Relaxed structures from a DFT study of the Ti vacancy on Si-terminated C54 TiSi2(111)

They can include metastable forms and reference structures, such as a clean host or a free molecule. Learned potentials proposed many of the starting structures, and made any amorphous part.

A slab (Si80Ti39), relaxed in r2SCAN with the first 48 atoms held:
119
Lattice="-1.1573 14.2064 0 -13.072 4.7355 0 0 0 24" pbc="T T F"
Ti -5.915 2.704 6.5
Ti -1.157 2.704 6.5
Ti -9.472 7.44 6.5
Ti -4.715 7.44 6.5
Ti -13.029 12.175 6.5
Ti -8.272 12.175 6.5
Ti -3.515 12.175 6.5
Ti -11.829 16.911 6.5
Si -9.449 4.914 6.825
Si -4.692 4.914 6.825
Si -13.007 9.65 6.825
Si -8.249 9.65 6.825
Si -3.492 9.65 6.825
Si -11.807 14.385 6.825
Si -7.049 14.385 6.825
Si -2.292 14.385 6.825
Si -3.513 2.096 7.755
Si -11.828 6.831 7.755
Si -7.071 6.831 7.755
Si -2.313 6.831 7.755
Si -10.628 11.567 7.755
Si -5.871 11.567 7.755
Si -1.113 11.567 7.755
Si -9.428 16.302 7.755
Si -11.895 4.328 8.034
Si -7.137 4.328 8.034
Si -2.38 4.328 8.034
Si -10.695 9.064 8.034
Si -5.937 9.064 8.034
Si -1.18 9.064 8.034
Si -9.495 13.799 8.034
Si -4.737 13.799 8.034
Si -1.201 1.51 8.963
Si -9.516 6.245 8.963
Si -4.759 6.245 8.963
Si -13.073 10.981 8.963
Si -8.316 10.981 8.963
Si -3.559 10.981 8.963
Si -11.873 15.716 8.963
Si -7.116 15.716 8.963
Ti -9.493 3.72 9.289
Ti -4.736 3.72 9.289
Ti -13.051 8.455 9.289
Ti -8.293 8.455 9.289
Ti -3.536 8.455 9.289
Ti -11.851 13.191 9.289
Ti -7.093 13.191 9.289
Ti -2.336 13.191 9.289
Ti -2.379 5.645 10.206
Ti -11.895 5.651 10.205
Ti -7.142 5.656 10.209
Ti -10.684 10.386 10.212
Ti -5.944 10.389 10.217
Ti -1.185 10.385 10.206
Ti -9.487 15.12 10.205
Ti -4.741 15.114 10.214
Si -4.714 12.57 10.431
Si -7.104 3.111 10.467
Si -2.345 3.103 10.467
Si -10.659 7.84 10.479
Si -5.9 7.842 10.451
Si -1.147 7.836 10.47
Si -9.431 12.561 10.477
Si -13.02 17.314 10.468
Si -9.48 5.064 11.495
Si -4.718 5.066 11.492
Si -13.033 9.784 11.499
Si -8.255 9.816 11.503
Si -3.518 9.782 11.492
Si -11.842 14.528 11.507
Si -2.325 14.515 11.498
Si -7.052 14.555 11.548
Si -4.784 2.582 11.728
Si -13.116 7.274 11.761
Si -8.351 7.296 11.787
Si -3.58 7.271 11.763
Si -11.907 12.01 11.761
Si -2.379 12.009 11.764
Si -10.716 16.753 11.765
Si -7.091 12.072 11.857
Si -9.609 13.937 12.433
Si -11.906 4.445 12.522
Si -2.383 4.438 12.522
Si -7.162 4.465 12.511
Si -5.961 9.146 12.508
Si -10.701 9.182 12.534
Si -1.184 9.176 12.519
Si -4.685 13.852 12.498
Ti -2.415 1.914 13.143
Ti -10.711 6.668 13.145
Ti -1.187 6.664 13.143
Ti -9.513 11.42 13.119
Ti -8.355 16.16 13.132
Ti -5.936 6.644 13.159
Ti -4.723 11.364 13.173
Ti -13.068 16.147 13.162
Ti -4.772 3.83 13.91
Ti -9.522 3.904 13.905
Ti -13.076 8.617 13.916
Ti -3.561 8.608 13.912
Ti -8.295 8.686 13.942
Ti -11.825 13.348 13.927
Ti -2.361 13.341 13.918
Si -6.091 15.427 14.028
Si -7.152 11.122 14.126
Si -3.614 6.119 14.224
Si -13.144 6.152 14.216
Si -8.379 6.198 14.243
Si -11.918 10.878 14.201
Si -2.393 10.874 14.236
Si -10.714 15.643 14.28
Si -9.189 13.86 14.677
Si -5.88 9.218 14.845
Si -4.681 13.805 14.849
Si -2.346 4.166 14.865
Si -7.082 4.291 14.857
Si -10.635 8.964 14.883
Si -1.098 8.967 14.858
Si -12.997 18.46 14.872

A slab (Si80Ti39), relaxed in r2SCAN with the first 48 atoms held:
119
Lattice="-1.1573 14.2064 0 -13.072 4.7355 0 0 0 24" pbc="T T F"
Ti -5.915 2.704 6.5
Ti -1.157 2.704 6.5
Ti -9.472 7.44 6.5
Ti -4.715 7.44 6.5
Ti -13.029 12.175 6.5
Ti -8.272 12.175 6.5
Ti -3.515 12.175 6.5
Ti -11.829 16.911 6.5
Si -9.449 4.914 6.825
Si -4.692 4.914 6.825
Si -13.007 9.65 6.825
Si -8.249 9.65 6.825
Si -3.492 9.65 6.825
Si -11.807 14.385 6.825
Si -7.049 14.385 6.825
Si -2.292 14.385 6.825
Si -3.513 2.096 7.755
Si -11.828 6.831 7.755
Si -7.071 6.831 7.755
Si -2.313 6.831 7.755
Si -10.628 11.567 7.755
Si -5.871 11.567 7.755
Si -1.113 11.567 7.755
Si -9.428 16.302 7.755
Si -11.895 4.328 8.034
Si -7.137 4.328 8.034
Si -2.38 4.328 8.034
Si -10.695 9.064 8.034
Si -5.937 9.064 8.034
Si -1.18 9.064 8.034
Si -9.495 13.799 8.034
Si -4.737 13.799 8.034
Si -1.201 1.51 8.963
Si -9.516 6.245 8.963
Si -4.759 6.245 8.963
Si -13.073 10.981 8.963
Si -8.316 10.981 8.963
Si -3.559 10.981 8.963
Si -11.873 15.716 8.963
Si -7.116 15.716 8.963
Ti -9.493 3.72 9.289
Ti -4.736 3.72 9.289
Ti -13.051 8.455 9.289
Ti -8.293 8.455 9.289
Ti -3.536 8.455 9.289
Ti -11.851 13.191 9.289
Ti -7.093 13.191 9.289
Ti -2.336 13.191 9.289
Ti -7.145 5.647 10.209
Ti -2.378 5.647 10.2
Ti -11.895 5.654 10.21
Ti -10.682 10.387 10.21
Ti -5.935 10.383 10.215
Ti -1.175 10.387 10.207
Ti -9.492 15.123 10.202
Ti -4.741 15.115 10.21
Si -5.909 7.834 10.441
Si -7.103 3.105 10.466
Si -2.345 3.103 10.469
Si -10.652 7.841 10.482
Si -1.143 7.836 10.468
Si -9.425 12.563 10.484
Si -4.721 12.577 10.491
Si -13.014 17.317 10.474
Si -9.488 5.071 11.5
Si -4.722 5.057 11.492
Si -13.027 9.789 11.497
Si -8.258 9.804 11.505
Si -3.493 9.757 11.475
Si -11.843 14.529 11.509
Si -7.075 14.547 11.534
Si -2.32 14.526 11.498
Si -4.8 2.57 11.716
Si -13.112 7.28 11.759
Si -8.333 7.295 11.803
Si -3.58 7.26 11.762
Si -11.898 12.012 11.765
Si -7.123 12.026 11.847
Si -2.381 12.014 11.768
Si -10.714 16.757 11.773
Si -9.608 13.952 12.434
Si -11.935 4.453 12.527
Si -7.171 4.455 12.502
Si -2.375 4.455 12.514
Si -5.942 9.114 12.478
Si -10.692 9.192 12.531
Si -1.178 9.176 12.523
Si -4.633 13.879 12.578
Ti -2.424 1.957 13.078
Ti -1.183 6.667 13.142
Ti -4.691 11.329 13.07
Ti -9.5 11.434 13.133
Ti -8.351 16.154 13.135
Ti -5.937 6.63 13.158
Ti -10.721 6.677 13.157
Ti -13.083 16.156 13.157
Ti -4.763 3.78 13.913
Ti -9.535 3.926 13.914
Ti -13.061 8.621 13.917
Ti -3.556 8.592 13.911
Ti -8.254 8.744 13.946
Ti -2.437 13.334 13.945
Ti -11.821 13.356 13.93
Si -6.026 15.342 14.017
Si -0.124 1.401 14.211
Si -3.613 6.098 14.223
Si -11.916 10.889 14.209
Si -2.393 10.852 14.216
Si -7.073 11.433 14.242
Si -8.39 6.242 14.259
Si -10.736 15.668 14.262
Si -9.21 13.891 14.682
Si -7.08 4.332 14.845
Si -5.869 9.336 14.792
Si -5.299 13.212 14.814
Si -2.338 4.139 14.853
Si -10.609 8.991 14.878
Si -1.091 8.96 14.864
Si -13.037 18.445 14.868

A slab (Si80Ti39), relaxed in r2SCAN with the first 48 atoms held:
119
Lattice="-1.1573 14.2064 0 -13.072 4.7355 0 0 0 24" pbc="T T F"
Ti -5.915 2.704 6.5
Ti -1.157 2.704 6.5
Ti -9.472 7.44 6.5
Ti -4.715 7.44 6.5
Ti -13.029 12.175 6.5
Ti -8.272 12.175 6.5
Ti -3.515 12.175 6.5
Ti -11.829 16.911 6.5
Si -9.449 4.914 6.825
Si -4.692 4.914 6.825
Si -13.007 9.65 6.825
Si -8.249 9.65 6.825
Si -3.492 9.65 6.825
Si -11.807 14.385 6.825
Si -7.049 14.385 6.825
Si -2.292 14.385 6.825
Si -3.513 2.096 7.755
Si -11.828 6.831 7.755
Si -7.071 6.831 7.755
Si -2.313 6.831 7.755
Si -10.628 11.567 7.755
Si -5.871 11.567 7.755
Si -1.113 11.567 7.755
Si -9.428 16.302 7.755
Si -11.895 4.328 8.034
Si -7.137 4.328 8.034
Si -2.38 4.328 8.034
Si -10.695 9.064 8.034
Si -5.937 9.064 8.034
Si -1.18 9.064 8.034
Si -9.495 13.799 8.034
Si -4.737 13.799 8.034
Si -1.201 1.51 8.963
Si -9.516 6.245 8.963
Si -4.759 6.245 8.963
Si -13.073 10.981 8.963
Si -8.316 10.981 8.963
Si -3.559 10.981 8.963
Si -11.873 15.716 8.963
Si -7.116 15.716 8.963
Ti -9.493 3.72 9.289
Ti -4.736 3.72 9.289
Ti -13.051 8.455 9.289
Ti -8.293 8.455 9.289
Ti -3.536 8.455 9.289
Ti -11.851 13.191 9.289
Ti -7.093 13.191 9.289
Ti -2.336 13.191 9.289
Ti -7.141 5.647 10.21
Ti -11.894 5.655 10.204
Ti -2.376 5.651 10.199
Ti -10.685 10.391 10.214
Ti -5.936 10.393 10.229
Ti -1.174 10.384 10.203
Ti -9.503 15.126 10.184
Ti -4.73 15.11 10.219
Si -5.91 7.841 10.435
Si -7.104 3.099 10.464
Si -2.343 3.099 10.471
Si -10.651 7.841 10.476
Si -1.143 7.837 10.466
Si -9.432 12.574 10.476
Si -4.715 12.589 10.519
Si -13.019 17.317 10.465
Si -9.479 5.077 11.494
Si -4.715 5.054 11.482
Si -13.036 9.796 11.498
Si -8.259 9.819 11.496
Si -3.502 9.755 11.47
Si -11.83 14.531 11.508
Si -7.061 14.527 11.532
Si -2.332 14.519 11.508
Si -4.79 2.552 11.73
Si -13.11 7.277 11.766
Si -8.327 7.302 11.803
Si -3.578 7.26 11.771
Si -11.911 12.023 11.763
Si -2.373 11.986 11.768
Si -10.709 16.759 11.76
Si -7.104 12.056 11.871
Si -11.922 4.449 12.509
Si -7.151 4.434 12.502
Si -2.387 4.463 12.507
Si -5.951 9.094 12.498
Si -10.71 9.181 12.517
Si -1.173 9.178 12.505
Si -9.559 13.945 12.455
Si -4.662 13.869 12.708
Ti -2.429 1.973 13.106
Ti -5.939 6.606 13.141
Ti -4.715 11.323 13.067
Ti -9.547 11.416 13.101
Ti -8.339 16.134 13.135
Ti -13.073 16.152 13.149
Ti -10.709 6.679 13.16
Ti -1.194 6.675 13.153
Ti -4.757 3.812 13.904
Ti -9.512 3.925 13.902
Ti -13.066 8.639 13.916
Ti -3.582 8.636 13.911
Ti -8.251 8.766 13.947
Ti -11.827 13.369 13.921
Ti -2.325 13.357 13.884
Si -6 15.408 14.098
Si -0.116 1.437 14.219
Si -3.631 6.149 14.237
Si -11.944 10.911 14.224
Si -7.158 11.548 14.249
Si -8.376 6.255 14.254
Si -2.458 10.931 14.285
Si -10.725 15.667 14.271
Si -2.336 4.215 14.848
Si -11.835 4.286 14.85
Si -7.074 4.342 14.847
Si -1.114 9.036 14.842
Si -5.904 9.55 14.783
Si -9.354 13.794 14.804
Si -10.609 9.035 14.859
Si -7.09 13.718 15.415

A slab (Si80Ti39), relaxed in r2SCAN with the first 48 atoms held:
119
Lattice="-1.1573 14.2064 0 -13.072 4.7355 0 0 0 24" pbc="T T F"
Ti -5.915 2.704 6.5
Ti -1.157 2.704 6.5
Ti -9.472 7.44 6.5
Ti -4.715 7.44 6.5
Ti -13.029 12.175 6.5
Ti -8.272 12.175 6.5
Ti -3.515 12.175 6.5
Ti -11.829 16.911 6.5
Si -9.449 4.914 6.825
Si -4.692 4.914 6.825
Si -13.007 9.65 6.825
Si -8.249 9.65 6.825
Si -3.492 9.65 6.825
Si -11.807 14.385 6.825
Si -7.049 14.385 6.825
Si -2.292 14.385 6.825
Si -3.513 2.096 7.755
Si -11.828 6.831 7.755
Si -7.071 6.831 7.755
Si -2.313 6.831 7.755
Si -10.628 11.567 7.755
Si -5.871 11.567 7.755
Si -1.113 11.567 7.755
Si -9.428 16.302 7.755
Si -11.895 4.328 8.034
Si -7.137 4.328 8.034
Si -2.38 4.328 8.034
Si -10.695 9.064 8.034
Si -5.937 9.064 8.034
Si -1.18 9.064 8.034
Si -9.495 13.799 8.034
Si -4.737 13.799 8.034
Si -1.201 1.51 8.963
Si -9.516 6.245 8.963
Si -4.759 6.245 8.963
Si -13.073 10.981 8.963
Si -8.316 10.981 8.963
Si -3.559 10.981 8.963
Si -11.873 15.716 8.963
Si -7.116 15.716 8.963
Ti -9.493 3.72 9.289
Ti -4.736 3.72 9.289
Ti -13.051 8.455 9.289
Ti -8.293 8.455 9.289
Ti -3.536 8.455 9.289
Ti -11.851 13.191 9.289
Ti -7.093 13.191 9.289
Ti -2.336 13.191 9.289
Ti -11.893 5.649 10.211
Ti -7.143 5.65 10.192
Ti -2.376 5.646 10.201
Ti -10.674 10.387 10.241
Ti -5.934 10.376 10.202
Ti -1.177 10.387 10.203
Ti -9.488 15.119 10.204
Ti -4.737 15.109 10.208
Si -5.912 7.833 10.435
Si -7.1 3.102 10.472
Si -2.338 3.101 10.469
Si -10.653 7.845 10.514
Si -1.14 7.836 10.47
Si -9.438 12.595 10.537
Si -4.726 12.576 10.493
Si -13.016 17.311 10.465
Si -9.474 5.058 11.478
Si -4.718 5.055 11.493
Si -13.022 9.778 11.509
Si -8.262 9.78 11.496
Si -3.501 9.759 11.469
Si -11.793 14.523 11.51
Si -7.116 14.542 11.545
Si -2.317 14.525 11.497
Si -4.793 2.555 11.714
Si -3.594 7.269 11.746
Si -10.718 16.755 11.742
Si -13.108 7.272 11.772
Si -8.331 7.276 11.785
Si -11.91 12.014 11.778
Si -7.122 12.007 11.828
Si -2.384 12.01 11.763
Si -11.942 4.432 12.512
Si -2.387 4.446 12.504
Si -7.154 4.488 12.482
Si -5.948 9.124 12.459
Si -1.167 9.185 12.51
Si -4.634 13.888 12.577
Si -10.701 9.13 12.698
Si -9.469 13.931 12.705
Ti -2.407 1.958 13.083
Ti -10.71 6.606 13.113
Ti -1.22 6.679 13.09
Ti -4.705 11.338 13.067
Ti -9.502 11.387 13.064
Ti -13.079 16.154 13.133
Ti -8.323 16.242 13.066
Ti -5.935 6.643 13.159
Ti -4.749 3.79 13.903
Ti -9.517 3.882 13.907
Ti -13.045 8.615 13.93
Ti -3.574 8.591 13.9
Ti -8.278 8.687 13.938
Ti -2.417 13.332 13.933
Ti -11.875 13.367 13.945
Si -5.996 15.385 14.026
Si -10.648 15.588 14.086
Si -13.166 6.141 14.24
Si -3.617 6.103 14.217
Si -8.392 6.202 14.246
Si -2.41 10.861 14.208
Si -7.119 11.412 14.21
Si -12.088 10.921 14.31
Si -2.318 4.153 14.845
Si -7.081 4.289 14.82
Si -5.896 9.344 14.767
Si -5.378 13.208 14.78
Si -1.148 8.945 14.86
Si -13.02 18.431 14.85
Si -10.273 9.689 15.16
Si -10.414 12.056 15.511

A slab (Si80Ti39), relaxed in r2SCAN with the first 48 atoms held:
119
Lattice="-1.1573 14.2064 0 -13.072 4.7355 0 0 0 24" pbc="T T F"
Ti -5.915 2.704 6.5
Ti -1.157 2.704 6.5
Ti -9.472 7.44 6.5
Ti -4.715 7.44 6.5
Ti -13.029 12.175 6.5
Ti -8.272 12.175 6.5
Ti -3.515 12.175 6.5
Ti -11.829 16.911 6.5
Si -9.449 4.914 6.825
Si -4.692 4.914 6.825
Si -13.007 9.65 6.825
Si -8.249 9.65 6.825
Si -3.492 9.65 6.825
Si -11.807 14.385 6.825
Si -7.049 14.385 6.825
Si -2.292 14.385 6.825
Si -3.513 2.096 7.755
Si -11.828 6.831 7.755
Si -7.071 6.831 7.755
Si -2.313 6.831 7.755
Si -10.628 11.567 7.755
Si -5.871 11.567 7.755
Si -1.113 11.567 7.755
Si -9.428 16.302 7.755
Si -11.895 4.328 8.034
Si -7.137 4.328 8.034
Si -2.38 4.328 8.034
Si -10.695 9.064 8.034
Si -5.937 9.064 8.034
Si -1.18 9.064 8.034
Si -9.495 13.799 8.034
Si -4.737 13.799 8.034
Si -1.201 1.51 8.963
Si -9.516 6.245 8.963
Si -4.759 6.245 8.963
Si -13.073 10.981 8.963
Si -8.316 10.981 8.963
Si -3.559 10.981 8.963
Si -11.873 15.716 8.963
Si -7.116 15.716 8.963
Ti -9.493 3.72 9.289
Ti -4.736 3.72 9.289
Ti -13.051 8.455 9.289
Ti -8.293 8.455 9.289
Ti -3.536 8.455 9.289
Ti -11.851 13.191 9.289
Ti -7.093 13.191 9.289
Ti -2.336 13.191 9.289
Ti -7.136 5.647 10.197
Ti -2.364 5.648 10.213
Ti -11.901 5.651 10.204
Ti -10.699 10.402 10.208
Ti -5.928 10.382 10.214
Ti -1.181 10.381 10.21
Ti -9.493 15.114 10.219
Ti -4.732 15.125 10.201
Si -7.097 3.101 10.476
Si -2.344 3.107 10.476
Si -10.667 7.847 10.471
Si -5.895 7.829 10.47
Si -1.127 7.825 10.466
Si -9.474 12.587 10.492
Si -4.706 12.584 10.458
Si -13.023 17.309 10.467
Si -9.467 5.07 11.484
Si -4.712 5.053 11.496
Si -13.029 9.816 11.495
Si -8.258 9.757 11.473
Si -3.53 9.786 11.522
Si -11.834 14.544 11.526
Si -7.077 14.512 11.495
Si -2.328 14.534 11.497
Si -10.723 16.829 11.672
Si -4.789 2.537 11.762
Si -13.103 7.297 11.76
Si -8.333 7.269 11.764
Si -3.575 7.269 11.772
Si -7.126 11.984 11.783
Si -2.408 12.012 11.765
Si -11.864 12.065 11.896
Si -1.268 9.172 12.439
Si -11.929 4.45 12.509
Si -2.384 4.449 12.538
Si -7.135 4.467 12.512
Si -5.964 9.161 12.495
Si -4.764 13.913 12.508
Si -10.731 9.152 12.551
Si -9.369 13.851 12.665
Ti -9.474 11.342 13.007
Ti -10.693 6.629 13.136
Ti -13.129 16.149 13.133
Ti -8.318 16.174 13.086
Ti -2.403 1.931 13.152
Ti -5.932 6.668 13.159
Ti -1.173 6.674 13.15
Ti -4.778 11.417 13.174
Si -10.765 15.505 13.753
Ti -9.518 3.838 13.904
Ti -4.754 3.893 13.912
Ti -13.065 8.614 13.935
Ti -8.364 8.618 13.923
Ti -3.548 8.612 13.939
Ti -7.093 13.344 13.89
Ti -2.385 13.35 13.902
Si -11.734 10.834 14.113
Si -13.133 6.127 14.189
Si -8.368 6.122 14.198
Si -3.583 6.147 14.215
Si -6.021 15.632 14.215
Si -2.427 10.901 14.296
Si -7.377 10.967 14.551
Si -0.947 9.114 14.702
Si -5.892 9.095 14.816
Si -7.09 4.186 14.854
Si -2.318 4.224 14.893
Si -10.73 8.57 14.937
Si -4.692 13.746 14.855
Si -13 18.431 14.857
Si -9.588 10.573 15.58

A slab (Si80Ti39), relaxed in r2SCAN with the first 48 atoms held:
119
Lattice="-1.1573 14.2064 0 -13.072 4.7355 0 0 0 24" pbc="T T F"
Ti -5.915 2.704 6.5
Ti -1.157 2.704 6.5
Ti -9.472 7.44 6.5
Ti -4.715 7.44 6.5
Ti -13.029 12.175 6.5
Ti -8.272 12.175 6.5
Ti -3.515 12.175 6.5
Ti -11.829 16.911 6.5
Si -9.449 4.914 6.825
Si -4.692 4.914 6.825
Si -13.007 9.65 6.825
Si -8.249 9.65 6.825
Si -3.492 9.65 6.825
Si -11.807 14.385 6.825
Si -7.049 14.385 6.825
Si -2.292 14.385 6.825
Si -3.513 2.096 7.755
Si -11.828 6.831 7.755
Si -7.071 6.831 7.755
Si -2.313 6.831 7.755
Si -10.628 11.567 7.755
Si -5.871 11.567 7.755
Si -1.113 11.567 7.755
Si -9.428 16.302 7.755
Si -11.895 4.328 8.034
Si -7.137 4.328 8.034
Si -2.38 4.328 8.034
Si -10.695 9.064 8.034
Si -5.937 9.064 8.034
Si -1.18 9.064 8.034
Si -9.495 13.799 8.034
Si -4.737 13.799 8.034
Si -1.201 1.51 8.963
Si -9.516 6.245 8.963
Si -4.759 6.245 8.963
Si -13.073 10.981 8.963
Si -8.316 10.981 8.963
Si -3.559 10.981 8.963
Si -11.873 15.716 8.963
Si -7.116 15.716 8.963
Ti -9.493 3.72 9.289
Ti -4.736 3.72 9.289
Ti -13.051 8.455 9.289
Ti -8.293 8.455 9.289
Ti -3.536 8.455 9.289
Ti -11.851 13.191 9.289
Ti -7.093 13.191 9.289
Ti -2.336 13.191 9.289
Ti -2.379 5.645 10.206
Ti -11.895 5.651 10.205
Ti -7.142 5.656 10.209
Ti -10.683 10.386 10.212
Ti -5.944 10.389 10.217
Ti -1.185 10.385 10.206
Ti -9.487 15.12 10.204
Ti -4.741 15.114 10.214
Si -4.714 12.571 10.43
Si -7.103 3.111 10.468
Si -2.345 3.103 10.467
Si -10.659 7.84 10.479
Si -5.9 7.842 10.451
Si -1.147 7.836 10.47
Si -9.431 12.562 10.477
Si -13.02 17.314 10.467
Si -9.479 5.064 11.495
Si -4.717 5.066 11.492
Si -13.033 9.784 11.499
Si -8.254 9.816 11.503
Si -3.518 9.782 11.492
Si -11.842 14.529 11.507
Si -2.325 14.515 11.499
Si -7.051 14.555 11.548
Si -4.784 2.582 11.728
Si -13.116 7.274 11.762
Si -8.35 7.296 11.787
Si -3.58 7.27 11.763
Si -11.907 12.011 11.761
Si -2.378 12.008 11.765
Si -10.716 16.753 11.765
Si -7.091 12.072 11.857
Si -9.61 13.938 12.433
Si -11.906 4.445 12.522
Si -2.382 4.438 12.523
Si -7.162 4.465 12.511
Si -5.961 9.146 12.508
Si -10.7 9.182 12.534
Si -1.185 9.176 12.518
Si -4.685 13.852 12.498
Ti -2.415 1.914 13.143
Ti -10.71 6.668 13.146
Ti -1.186 6.665 13.143
Ti -9.512 11.42 13.119
Ti -8.355 16.161 13.132
Ti -5.936 6.644 13.159
Ti -4.722 11.362 13.174
Ti -13.068 16.147 13.162
Ti -4.771 3.829 13.911
Ti -9.521 3.904 13.905
Ti -13.075 8.617 13.916
Ti -3.56 8.608 13.911
Ti -8.294 8.686 13.942
Ti -11.824 13.348 13.927
Ti -2.361 13.341 13.918
Si -6.092 15.425 14.03
Si -7.151 11.121 14.126
Si -3.613 6.118 14.223
Si -13.143 6.152 14.216
Si -8.378 6.197 14.242
Si -11.917 10.878 14.201
Si -2.393 10.874 14.237
Si -10.713 15.642 14.281
Si -9.188 13.86 14.677
Si -5.88 9.217 14.845
Si -4.68 13.804 14.849
Si -2.346 4.165 14.866
Si -7.081 4.29 14.857
Si -10.634 8.963 14.883
Si -1.097 8.968 14.858
Si -12.997 18.46 14.872

A slab (Si80Ti39), relaxed in r2SCAN with the first 48 atoms held:
119
Lattice="-1.1573 14.2064 0 -13.072 4.7355 0 0 0 24" pbc="T T F"
Ti -5.915 2.704 6.5
Ti -1.157 2.704 6.5
Ti -9.472 7.44 6.5
Ti -4.715 7.44 6.5
Ti -13.029 12.175 6.5
Ti -8.272 12.175 6.5
Ti -3.515 12.175 6.5
Ti -11.829 16.911 6.5
Si -9.449 4.914 6.825
Si -4.692 4.914 6.825
Si -13.007 9.65 6.825
Si -8.249 9.65 6.825
Si -3.492 9.65 6.825
Si -11.807 14.385 6.825
Si -7.049 14.385 6.825
Si -2.292 14.385 6.825
Si -3.513 2.096 7.755
Si -11.828 6.831 7.755
Si -7.071 6.831 7.755
Si -2.313 6.831 7.755
Si -10.628 11.567 7.755
Si -5.871 11.567 7.755
Si -1.113 11.567 7.755
Si -9.428 16.302 7.755
Si -11.895 4.328 8.034
Si -7.137 4.328 8.034
Si -2.38 4.328 8.034
Si -10.695 9.064 8.034
Si -5.937 9.064 8.034
Si -1.18 9.064 8.034
Si -9.495 13.799 8.034
Si -4.737 13.799 8.034
Si -1.201 1.51 8.963
Si -9.516 6.245 8.963
Si -4.759 6.245 8.963
Si -13.073 10.981 8.963
Si -8.316 10.981 8.963
Si -3.559 10.981 8.963
Si -11.873 15.716 8.963
Si -7.116 15.716 8.963
Ti -9.493 3.72 9.289
Ti -4.736 3.72 9.289
Ti -13.051 8.455 9.289
Ti -8.293 8.455 9.289
Ti -3.536 8.455 9.289
Ti -11.851 13.191 9.289
Ti -7.093 13.191 9.289
Ti -2.336 13.191 9.289
Ti -7.132 5.638 10.213
Ti -11.881 5.652 10.202
Ti -2.385 5.657 10.194
Ti -10.69 10.389 10.208
Ti -5.936 10.387 10.218
Ti -1.197 10.397 10.201
Ti -9.496 15.122 10.208
Ti -4.729 15.111 10.232
Si -5.909 7.836 10.443
Si -7.102 3.101 10.465
Si -2.334 3.109 10.478
Si -10.647 7.841 10.473
Si -1.151 7.847 10.464
Si -9.437 12.565 10.489
Si -4.702 12.594 10.53
Si -13.012 17.317 10.47
Si -7.088 14.568 11.424
Si -9.464 5.058 11.506
Si -4.714 5.051 11.49
Si -13.039 9.803 11.491
Si -8.275 9.759 11.491
Si -3.524 9.791 11.485
Si -2.282 14.542 11.496
Si -11.9 14.555 11.489
Si -4.749 2.532 11.805
Si -13.081 7.292 11.758
Si -8.323 7.272 11.795
Si -3.584 7.277 11.774
Si -11.929 12.028 11.75
Si -7.202 11.99 11.768
Si -2.38 12.013 11.781
Si -10.697 16.748 11.792
Si -9.745 13.954 12.432
Si -7.136 4.413 12.527
Si -11.897 4.457 12.514
Si -2.392 4.5 12.502
Si -5.966 9.126 12.49
Si -10.734 9.178 12.512
Si -1.216 9.195 12.493
Si -4.569 13.97 12.725
Ti -2.329 2.02 13.098
Ti -5.935 6.632 13.145
Ti -9.559 11.399 13.051
Ti -4.781 11.408 13.1
Ti -10.69 6.682 13.163
Ti -1.185 6.698 13.157
Ti -8.273 16.072 13.162
Ti -13.091 16.162 13.173
Si -6.853 13.684 13.782
Ti -9.491 3.919 13.923
Ti -4.739 3.923 13.92
Ti -13.062 8.662 13.902
Ti -8.287 8.709 13.93
Ti -3.579 8.68 13.9
Ti -11.858 13.391 13.908
Ti -2.3 13.402 13.892
Si -7.222 11.266 14.122
Si -11.935 10.927 14.227
Si -13.126 6.203 14.252
Si -8.369 6.227 14.253
Si -3.622 6.225 14.255
Si -2.506 10.987 14.296
Si -10.705 15.677 14.291
Si -5.723 15.688 14.28
Si -9.234 13.794 14.684
Si -2.288 4.347 14.848
Si -1.131 9.107 14.826
Si -5.895 9.381 14.808
Si -11.809 4.301 14.86
Si -7.058 4.329 14.879
Si -10.621 9.044 14.859
